Relaxed crystal structures

NbPd6Tl (P4/mmm), relaxed in r2SCAN:
{"group": "P4/mmm", "cell": {"a": 3.983, "c": 8.031}, "sites": [["Nb", "1a", 0, 0, 0], ["Pd", "1c", 0.5, 0.5, 0], ["Pd", "1d", 0.5, 0.5, 0.5], ["Pd", "4i", 0, 0.5, 0.2348], ["Tl", "1b", 0, 0, 0.5]]}

NbPt6Ga (P4/mmm), relaxed in r2SCAN:
{"group": "P4/mmm", "cell": {"a": 3.949, "c": 7.868}, "sites": [["Nb", "1a", 0, 0, 0], ["Pt", "1c", 0.5, 0.5, 0], ["Pt", "1d", 0.5, 0.5, 0.5], ["Pt", "4i", 0, 0.5, 0.2467], ["Ga", "1b", 0, 0, 0.5]]}

YNbPt6 (P4/mmm), relaxed in r2SCAN:
{"group": "P4/mmm", "cell": {"a": 4.031, "c": 8.089}, "sites": [["Y", "1a", 0, 0, 0], ["Nb", "1b", 0, 0, 0.5], ["Pt", "1c", 0.5, 0.5, 0], ["Pt", "1d", 0.5, 0.5, 0.5], ["Pt", "4i", 0, 0.5, 0.2648]]}

ZrNbPt6 (P4/mmm), relaxed in r2SCAN:
{"group": "P4/mmm", "cell": {"a": 3.992, "c": 8.023}, "sites": [["Zr", "1a", 0, 0, 0], ["Nb", "1b", 0, 0, 0.5], ["Pt", "1c", 0.5, 0.5, 0], ["Pt", "1d", 0.5, 0.5, 0.5], ["Pt", "4i", 0, 0.5, 0.2542]]}

ZrNbPt6 (P4/mmm), relaxed in PBEsol:
{"group": "P4/mmm", "cell": {"a": 3.97, "c": 7.967}, "sites": [["Zr", "1a", 0, 0, 0], ["Nb", "1b", 0, 0, 0.5], ["Pt", "1c", 0.5, 0.5, 0], ["Pt", "1d", 0.5, 0.5, 0.5], ["Pt", "4i", 0, 0.5, 0.2544]]}
